Relaxed surfaces of LaYO2CN2 (P21/c)

Miller indices refer to the conventional cell with roughly a = 11.9 Å, b = 5.6 Å, c = 5.7 Å, beta = 93.8°. A slab's termination, or an adsorbate's site, needn't be the most stable one. Unless it was free, the lattice is the bulk crystal's, which may come from another functional.

A (311) slab (16 C, 16 La, 32 N, 32 O and 16 Y atoms), relaxed in r2SCAN+rVV10:
112
Lattice="8.0126 0 0 2.9617 17.3576 0 0 0 25.7691" pbc="T T F"
O 1.577 3.488 7.949
O 5.585 3.535 7.886
N 1.508 8.341 8.018
N 6.502 17.251 8.004
N 10.526 17.217 8.065
O 7.452 12.222 8.229
O 3.414 12.294 8.378
C 5.997 16.251 8.502
Y 1.564 1.386 8.602
Y 5.573 1.413 8.597
C 10.148 16.204 8.632
La 3.577 4.429 8.683
La 7.593 4.434 8.709
N 4.314 7.228 8.735
C 1.529 7.324 8.69
La 7.534 9.886 8.746
La 3.42 9.953 8.7
C 5.542 7.258 8.76
N 6.772 7.274 8.814
N 5.426 15.295 9.044
Y 5.452 12.914 9.064
Y 9.343 12.892 9.125
N 9.718 15.215 9.249
O 3.627 2.256 9.403
O 7.558 2.258 9.407
N 1.544 6.31 9.411
O 5.494 10.72 9.631
O 9.461 10.753 9.648
N 5.613 5.115 10.612
O 5.628 0.603 10.675
O 1.622 0.657 10.663
N 7.323 13.718 10.726
O 3.487 9.329 10.908
O 7.564 9.379 11.049
N 4.163 13.372 11.24
La 3.568 6.969 11.339
Y 4.666 15.804 11.318
Y 8.611 15.802 11.318
N 2.843 4.322 11.444
La 7.598 7.014 11.387
C 5.628 4.236 11.465
C 1.614 4.32 11.453
N 8.398 4.319 11.47
C 3.014 13.02 11.485
La 3.631 1.528 11.603
La 7.633 1.496 11.606
C 6.976 12.92 11.588
N 9.868 12.665 11.71
Y 5.485 10.005 11.77
Y 9.58 10.059 11.781
O 10.67 16.491 12.038
O 6.613 16.559 12.056
N 5.643 3.358 12.332
O 5.545 7.847 12.254
O 1.61 7.871 12.334
N 6.631 12.116 12.455
N 3.65 10.856 13.314
N 1.675 2.256 13.437
O 8.67 15.1 13.435
O 4.735 15.124 13.516
O 3.668 6.412 13.713
O 7.623 6.48 13.731
Y 8.713 12.912 13.988
Y 4.795 12.966 14
N 8.425 10.306 14.059
La 3.687 4.086 14.166
La 7.698 4.118 14.164
C 3.304 10.051 14.181
N 4.475 1.292 14.325
C 5.704 1.294 14.316
N 6.933 1.294 14.299
C 1.69 1.378 14.304
C 7.266 9.952 14.284
La 6.712 16.002 14.43
La 10.694 15.957 14.382
Y 1.669 7.169 14.451
Y 5.614 7.167 14.451
N 6.117 9.599 14.529
O 2.717 13.592 14.72
O 6.793 13.642 14.861
N 2.957 9.253 15.043
O 1.69 5.011 15.094
O 5.697 4.956 15.106
N 1.705 0.499 15.158
O 8.832 12.218 16.121
O 4.786 12.251 16.138
O 3.691 3.358 16.366
O 7.773 3.356 16.362
N 8.736 16.661 16.358
N 8.575 7.756 16.52
Y 8.95 10.079 16.644
N 4.854 7.676 16.725
Y 4.828 10.057 16.705
La 2.746 13.085 17.023
N 3.508 15.697 16.955
C 4.738 15.713 17.009
N 5.967 15.743 17.034
La 3.742 1.184 17.087
La 7.738 1.179 17.06
C 8.144 6.767 17.137
La 6.86 13.018 17.069
C 8.751 15.647 17.079
Y 1.746 4.2 17.172
Y 5.755 4.227 17.167
C 4.283 6.72 17.267
O 6.866 10.677 17.392
O 2.828 10.749 17.54
N 7.766 5.754 17.704
O 5.741 2.125 17.82
N 3.778 5.72 17.765
N 8.772 14.63 17.751
O 1.734 2.078 17.883

A (100) slab (4 C, 4 La, 8 N, 8 O and 4 Y atoms), relaxed in r2SCAN+rVV10:
28
Lattice="5.5663 0 0 0 5.7636 0 0 0 27.6121" pbc="T T F"
N 1.946 0.906 8.197
N 3.612 4.852 8.176
C 2.782 5.761 8.151
La 2.753 2.881 9.686
La 0.02 5.75 9.673
O 4.188 1.418 10.809
O 1.381 4.338 10.931
O 4.177 4.27 10.976
O 1.378 1.47 11.074
Y 2.829 0.008 11.997
Y 5.52 2.881 12.044
N 3.882 1.885 13.675
N 4.487 4.766 13.746
C 2.791 2.449 13.769
C 0.008 5.326 13.843
N 1.099 0.126 13.937
N 1.704 3.009 13.866
Y 0.046 2.004 15.615
Y 2.737 4.894 15.568
O 4.161 0.541 16.538
O 1.394 3.505 16.637
O 4.164 3.437 16.681
O 1.405 0.593 16.804
La 2.803 2.025 17.939
La 5.536 4.894 17.927
N 4.73 1.106 19.415
N 0.829 2.923 19.436
C 5.565 2.014 19.461

A (31-1) slab (16 C, 16 La, 32 N, 32 O and 16 Y atoms), relaxed in r2SCAN+rVV10:
112
Lattice="8.0126 0 0 3.7987 16.4996 0 0 0 26.057" pbc="T T F"
N 6.281 2.989 7.985
O 2.302 7.904 8.039
O 7.989 15.519 8.026
O 4.004 15.593 7.976
O 6.266 7.978 8.068
N 4.233 11.408 8.105
N 9.144 12.285 8.434
La 4.342 1.358 8.511
La 8.173 1.377 8.546
C 6.316 4.039 8.61
N 1.103 3.979 8.691
C 2.332 4.048 8.661
N 3.56 4.127 8.667
La 8.268 7.063 8.743
La 4.305 6.929 8.766
Y 2.36 10.017 8.835
C 7.985 12.467 8.766
Y 9.977 14.797 8.752
Y 5.931 14.948 8.807
Y 6.143 10.06 8.888
C 3.96 12.336 8.857
N 6.805 12.645 9.124
O 2.275 0.626 9.313
N 6.349 5.075 9.288
O 8.307 9.33 9.421
O 6.228 0.371 9.478
O 4.277 9.088 9.632
N 3.664 13.245 9.636
N 2.367 6.109 10.639
O 8.263 1.797 10.826
O 4.336 1.9 10.776
N 8.634 14.286 10.865
O 6.327 10.513 11.017
O 10.391 10.614 10.984
La 8.389 4.198 11.244
N 5.421 15.02 11.218
La 4.342 4.204 11.272
C 6.395 6.925 11.439
N 7.623 6.967 11.388
Y 2.313 1.11 11.519
N 5.169 6.882 11.498
C 2.373 6.952 11.529
Y 6.264 1.154 11.608
C 4.261 15.171 11.603
C 8.261 15.159 11.646
Y 6.468 12.697 11.673
Y 10.413 12.739 11.74
La 8.382 9.643 11.789
La 4.344 9.676 11.902
N 11.122 15.322 11.996
O 6.392 3.361 12.132
O 2.339 3.23 12.196
N 2.378 7.796 12.427
O 4.464 11.996 12.427
N 7.887 16.031 12.427
O 8.396 11.868 12.464
N 0.962 0.578 13.63
O 4.386 4.613 13.63
O 8.466 4.74 13.593
N 6.471 8.812 13.63
O 10.47 13.248 13.925
O 6.511 13.378 13.861
N 5.74 1.287 14.062
La 4.505 6.932 14.155
Y 6.449 3.87 14.317
La 8.48 6.966 14.268
C 0.588 1.449 14.411
Y 2.381 3.912 14.384
Y 10.598 15.454 14.449
C 4.588 1.438 14.454
C 6.476 9.657 14.528
Y 6.537 15.498 14.538
C 2.455 9.683 14.618
N 3.68 9.726 14.56
N 9.239 9.641 14.669
N 3.429 1.588 14.839
La 4.508 12.405 14.785
La 8.473 12.411 14.813
O 2.522 6.095 15.04
O 6.471 5.994 15.073
N 8.228 2.322 15.192
O 8.599 14.812 15.231
O 4.513 14.709 15.281
N 6.482 10.5 15.418
N 5.185 3.363 16.421
O 4.572 7.521 16.425
O 8.555 7.278 16.636
O 10.634 16.237 16.579
O 6.575 15.982 16.744
N 10.514 11.533 16.769
N 2.044 3.964 16.933
Y 2.919 1.661 17.25
C 4.89 4.273 17.2
Y 2.706 6.549 17.169
Y 6.489 6.591 17.222
Y 6.885 1.811 17.305
C 8.877 4.141 17.291
La 8.594 9.546 17.314
La 4.544 9.68 17.291
N 5.29 12.481 17.39
C 6.518 12.56 17.396
N 7.747 12.629 17.366
C 10.546 12.569 17.448
La 8.689 15.231 17.511
La 4.507 15.251 17.546
N 7.719 4.323 17.623
O 0.86 1.09 18.031
N 4.616 5.2 17.952
O 2.583 8.631 17.989
O 6.547 8.704 18.018
O 4.846 1.015 18.081
N 10.581 13.619 18.072

A (311) slab (24 C, 24 La, 48 N, 48 O and 24 Y atoms), relaxed in r2SCAN+rVV10 with the first 56 atoms held:
168
Lattice="8.0126 0 0 2.9617 17.3576 0 0 0 31.2689" pbc="T T F"
O 8.748 15.1 13.32
N 1.711 2.226 13.398
N 3.569 10.818 13.388
O 4.789 15.136 13.438
O 7.563 6.38 13.706
O 3.614 6.423 13.818
Y 4.858 12.956 13.949
Y 8.799 12.906 13.996
N 8.37 10.387 14.05
La 3.672 4.097 14.212
La 7.64 4.069 14.239
N 4.505 1.314 14.26
C 1.726 1.352 14.259
C 5.732 1.352 14.259
N 6.959 1.39 14.259
C 3.207 10.03 14.259
C 7.213 10.03 14.259
La 2.742 15.963 14.307
La 6.786 15.992 14.28
Y 5.627 7.154 14.523
N 6.056 9.674 14.469
Y 1.555 7.105 14.57
O 2.799 13.638 14.701
O 6.863 13.681 14.813
N 1.74 0.477 15.121
O 1.624 4.925 15.081
N 2.844 9.243 15.131
O 5.678 4.961 15.199
N 7.715 7.907 16.138
O 4.881 12.19 16.07
N 8.819 16.674 16.148
O 8.935 12.225 16.188
O 3.696 3.47 16.456
O 7.76 3.512 16.568
Y 4.932 9.996 16.745
Y 9.004 10.046 16.698
N 4.504 7.477 16.8
La 3.773 1.159 16.989
La 7.817 1.187 16.962
C 3.346 7.12 17.009
C 7.352 7.12 17.009
La 2.919 13.082 17.029
N 3.6 15.761 17.01
C 4.827 15.799 17.009
N 6.054 15.837 17.008
C 8.833 15.799 17.009
La 6.888 13.053 17.056
N 2.189 6.764 17.219
Y 1.76 4.244 17.273
Y 5.701 4.195 17.32
O 6.945 10.728 17.451
O 2.996 10.771 17.563
O 5.77 2.015 17.831
O 1.811 2.051 17.949
N 6.99 6.333 17.881
N 8.848 14.924 17.871
O 1.6 3.533 7.93
O 5.599 3.573 7.862
N 1.489 8.322 8.025
N 10.539 17.223 8.028
N 6.51 17.257 7.981
O 7.43 12.181 8.238
O 3.395 12.259 8.393
Y 5.594 1.444 8.549
C 6.008 16.246 8.462
Y 1.59 1.419 8.555
C 10.173 16.198 8.581
La 3.593 4.474 8.684
La 7.605 4.469 8.69
C 1.513 7.323 8.723
N 4.296 7.241 8.802
C 5.525 7.248 8.792
N 6.756 7.241 8.809
La 3.396 9.922 8.75
La 7.505 9.854 8.778
N 5.445 15.277 8.991
Y 5.435 12.882 9.066
Y 9.324 12.861 9.128
N 9.754 15.197 9.19
O 3.647 2.281 9.36
O 7.58 2.277 9.353
N 1.53 6.324 9.465
O 5.467 10.696 9.668
O 9.427 10.726 9.681
O 5.66 0.64 10.628
O 1.646 0.684 10.611
N 5.605 5.111 10.604
N 7.357 13.729 10.698
O 3.453 9.305 10.969
O 7.526 9.336 11.079
N 4.164 13.382 11.225
Y 4.693 15.822 11.244
Y 8.659 15.826 11.23
La 3.519 6.959 11.44
La 7.569 6.976 11.422
C 5.618 4.248 11.472
C 1.608 4.3 11.469
N 2.838 4.318 11.462
N 8.393 4.283 11.481
C 3.022 13.009 11.476
La 7.662 1.541 11.552
La 3.656 1.565 11.553
C 6.995 12.93 11.554
N 9.885 12.635 11.712
Y 5.458 9.969 11.82
Y 9.537 10.03 11.827
O 10.712 16.526 11.992
O 6.653 16.572 11.972
O 5.516 7.81 12.32
N 5.628 3.383 12.352
O 1.557 7.852 12.438
N 6.624 12.122 12.406
O 9.002 9.299 18.831
N 3.935 5.028 18.862
O 5.043 9.341 18.948
N 4.931 13.768 18.917
O 3.906 0.579 19.296
O 7.86 0.625 19.277
Y 9.035 7.12 19.442
Y 5.101 7.182 19.449
N 8.687 4.515 19.557
C 3.564 4.221 19.715
La 2.897 15.61 19.717
La 6.903 15.586 19.716
C 7.537 4.142 19.793
La 2.99 10.175 19.847
La 7.04 10.192 19.829
N 7.721 12.833 19.807
C 4.941 12.903 19.797
C 8.952 12.85 19.8
N 10.179 12.868 19.787
Y 1.9 1.324 20.039
Y 5.866 1.329 20.025
N 6.395 3.768 20.044
O 3.034 7.815 20.189
O 7.106 7.846 20.299
N 3.202 3.422 20.571
O 4.899 16.511 20.641
N 4.954 12.04 20.665
O 8.913 16.467 20.658
O 1.132 6.425 21.587
O 5.092 6.455 21.601
N 9.029 10.826 21.803
O 2.979 14.874 21.916
O 6.912 14.869 21.909
N 0.805 1.954 22.079
Y 1.236 4.29 22.141
Y 5.124 4.269 22.203
N 5.115 1.873 22.278
La 7.163 7.229 22.519
La 3.054 7.297 22.491
C 9.046 9.828 22.546
N 3.804 9.91 22.46
C 5.034 9.903 22.477
N 6.263 9.91 22.466
La 2.954 12.682 22.579
La 6.966 12.677 22.584
C 0.387 0.952 22.687
Y 4.965 15.707 22.72
Y 8.969 15.732 22.714
C 4.552 0.905 22.807
O 7.164 4.892 22.876
O 3.129 4.969 23.031
N 9.07 8.829 23.244
N 2.981 17.286 23.241
O 8.96 13.617 23.339
N 7.011 17.251 23.288
O 4.961 13.578 23.407
